Relaxed surfaces of Pd4Al3In (P21)

Miller indices refer to the conventional cell with roughly a = 20.0 Å, b = 5.0 Å, c = 5.0 Å, beta = 89.8°. A slab's termination, or an adsorbate's site, needn't be the most stable one. Unless it was free, the lattice is the bulk crystal's, which may come from another functional.

A (100) slab (12 Al, 4 In and 16 Pd atoms), relaxed in RPBE:
32
Lattice="5.0437 0 0 0 5.018 0 0 0 32.9994" pbc="T T F"
In 1.82 2.08 7.124
Pd 0.807 4.605 7.475
In 3.345 4.63 8.22
Pd 4.413 2.103 8.489
Al 0.801 0.558 9.966
Pd 1.772 3.08 10.013
Pd 3.258 0.61 10.929
Al 4.259 3.064 10.872
Al 1.722 2.11 12.416
Pd 0.715 4.594 12.371
Pd 4.289 2.068 13.345
Al 3.29 4.615 13.303
Al 0.771 0.57 14.842
Pd 1.768 3.118 14.794
Al 4.243 3.077 15.733
Pd 3.247 0.61 15.773
Pd 0.725 4.578 17.227
Al 1.721 2.111 17.267
Pd 4.29 2.07 18.205
Al 3.293 4.618 18.157
Al 0.768 0.573 19.696
Pd 1.768 3.12 19.655
Pd 3.237 0.594 20.629
Al 4.244 3.078 20.584
Al 1.737 2.124 22.127
Pd 0.736 4.578 22.07
Pd 4.294 2.108 22.986
Al 3.323 4.63 23.034
Pd 1.891 3.085 24.511
In 0.823 0.558 24.779
Pd 3.329 0.582 25.525
In 4.342 3.108 25.876

A (100) slab with H added as an adsorbate (12 Al, 1 H, 4 In and 16 Pd atoms), relaxed in RPBE with the first 26 atoms held:
33
Lattice="0 5.018 0 -5.0437 0 0 0 0 32.9994" pbc="T T F"
In -3.224 2.08 5.874
Pd -4.236 4.605 6.225
In -1.699 4.63 6.97
Pd -0.63 2.103 7.239
Al -4.243 0.558 8.716
Pd -3.272 3.08 8.763
Al -0.785 3.064 9.622
Pd -1.786 0.61 9.679
Pd -4.329 4.594 11.121
Al -3.321 2.11 11.166
Pd -0.754 2.068 12.095
Al -1.754 4.615 12.053
Pd -3.276 3.118 13.544
Al -4.272 0.57 13.592
Pd -1.796 0.61 14.523
Al -0.8 3.077 14.483
Al -3.322 2.111 16.017
Pd -4.318 4.578 15.977
Al -1.751 4.618 16.907
Pd -0.754 2.07 16.955
Al -4.275 0.573 18.446
Pd -3.276 3.12 18.405
Al -0.799 3.078 19.334
Pd -1.807 0.594 19.379
Pd -4.308 4.578 20.82
Al -3.307 2.124 20.877
Pd -0.75 2.123 21.737
Al -1.737 4.627 21.787
Pd -3.171 3.099 23.294
In -4.31 0.534 23.493
Pd -1.793 0.668 24.327
H -2.93 1.981 24.689
In -0.708 3.189 24.757

A (100) slab with H added as an adsorbate (12 Al, 1 H, 4 In and 16 Pd atoms), relaxed in RPBE with the first 26 atoms held:
33
Lattice="0 5.018 0 -5.0437 0 0 0 0 32.9994" pbc="T T F"
In -3.224 2.08 5.874
Pd -4.236 4.605 6.225
In -1.699 4.63 6.97
Pd -0.63 2.103 7.239
Al -4.243 0.558 8.716
Pd -3.272 3.08 8.763
Al -0.785 3.064 9.622
Pd -1.786 0.61 9.679
Pd -4.329 4.594 11.121
Al -3.321 2.11 11.166
Pd -0.754 2.068 12.095
Al -1.754 4.615 12.053
Pd -3.276 3.118 13.544
Al -4.272 0.57 13.592
Pd -1.796 0.61 14.523
Al -0.8 3.077 14.483
Al -3.322 2.111 16.017
Pd -4.318 4.578 15.977
Al -1.751 4.618 16.907
Pd -0.754 2.07 16.955
Al -4.275 0.573 18.446
Pd -3.276 3.12 18.405
Al -0.799 3.078 19.334
Pd -1.807 0.594 19.379
Pd -4.308 4.578 20.82
Al -3.307 2.124 20.877
Pd -0.75 2.105 21.768
Al -1.705 4.634 21.809
Pd -3.155 3.106 23.267
In -4.187 0.57 23.522
Pd -1.685 0.605 24.469
In -0.721 3.125 24.697
H -1.099 1.439 25.848

A (100) slab with H added as an adsorbate (12 Al, 1 H, 4 In and 16 Pd atoms), relaxed in RPBE with the first 26 atoms held:
33
Lattice="0 5.018 0 -5.0437 0 0 0 0 32.9994" pbc="T T F"
In -3.224 2.08 5.874
Pd -4.236 4.605 6.225
In -1.699 4.63 6.97
Pd -0.63 2.103 7.239
Al -4.243 0.558 8.716
Pd -3.272 3.08 8.763
Al -0.785 3.064 9.622
Pd -1.786 0.61 9.679
Pd -4.329 4.594 11.121
Al -3.321 2.11 11.166
Pd -0.754 2.068 12.095
Al -1.754 4.615 12.053
Pd -3.276 3.118 13.544
Al -4.272 0.57 13.592
Pd -1.796 0.61 14.523
Al -0.8 3.077 14.483
Al -3.322 2.111 16.017
Pd -4.318 4.578 15.977
Al -1.751 4.618 16.907
Pd -0.754 2.07 16.955
Al -4.275 0.573 18.446
Pd -3.276 3.12 18.405
Al -0.799 3.078 19.334
Pd -1.807 0.594 19.379
Pd -4.308 4.578 20.82
Al -3.307 2.124 20.877
Pd -0.751 2.086 21.785
Al -1.706 4.611 21.768
Pd -3.11 3.094 23.282
In -4.114 0.577 23.503
Pd -1.617 0.615 24.44
In -0.637 3.097 24.619
H -0.927 4.826 25.745

A (100) slab with CO added as an adsorbate (12 Al, 1 C, 4 In, 1 O and 16 Pd atoms), relaxed in RPBE with the first 26 atoms held:
34
Lattice="0 5.018 0 -5.0437 0 0 0 0 32.9994" pbc="T T F"
In -3.224 2.08 5.874
Pd -4.236 4.605 6.225
In -1.699 4.63 6.97
Pd -0.63 2.103 7.239
Al -4.243 0.558 8.716
Pd -3.272 3.08 8.763
Al -0.785 3.064 9.622
Pd -1.786 0.61 9.679
Pd -4.329 4.594 11.121
Al -3.321 2.11 11.166
Pd -0.754 2.068 12.095
Al -1.754 4.615 12.053
Pd -3.276 3.118 13.544
Al -4.272 0.57 13.592
Pd -1.796 0.61 14.523
Al -0.8 3.077 14.483
Al -3.322 2.111 16.017
Pd -4.318 4.578 15.977
Al -1.751 4.618 16.907
Pd -0.754 2.07 16.955
Al -4.275 0.573 18.446
Pd -3.276 3.12 18.405
Al -0.799 3.078 19.334
Pd -1.807 0.594 19.379
Pd -4.308 4.578 20.82
Al -3.307 2.124 20.877
Pd -0.75 2.08 21.77
Al -1.698 4.668 21.8
Pd -3.108 3.135 23.241
In -4.147 0.607 23.531
In -0.63 3.188 24.46
Pd -1.677 0.684 24.65
C -1.948 0.779 26.588
O -2.137 0.78 27.728

A (100) slab (12 Al, 4 In and 16 Pd atoms), relaxed in RPBE with the first 26 atoms held:
32
Lattice="0 5.018 0 -5.0437 0 0 0 0 32.9994" pbc="T T F"
In -3.224 2.08 5.874
Pd -4.236 4.605 6.225
In -1.699 4.63 6.97
Pd -0.63 2.103 7.239
Al -4.243 0.558 8.716
Pd -3.272 3.08 8.763
Al -0.785 3.064 9.622
Pd -1.786 0.61 9.679
Pd -4.329 4.594 11.121
Al -3.321 2.11 11.166
Pd -0.754 2.068 12.095
Al -1.754 4.615 12.053
Pd -3.276 3.118 13.544
Al -4.272 0.57 13.592
Pd -1.796 0.61 14.523
Al -0.8 3.077 14.483
Al -3.322 2.111 16.017
Pd -4.318 4.578 15.977
Al -1.751 4.618 16.907
Pd -0.754 2.07 16.955
Al -4.275 0.573 18.446
Pd -3.276 3.12 18.405
Al -0.799 3.078 19.334
Pd -1.807 0.594 19.379
Pd -4.308 4.578 20.82
Al -3.307 2.124 20.877
Pd -0.752 2.109 21.727
Al -1.719 4.636 21.784
Pd -3.153 3.097 23.26
In -4.215 0.574 23.531
Pd -1.709 0.594 24.261
In -0.707 3.122 24.605
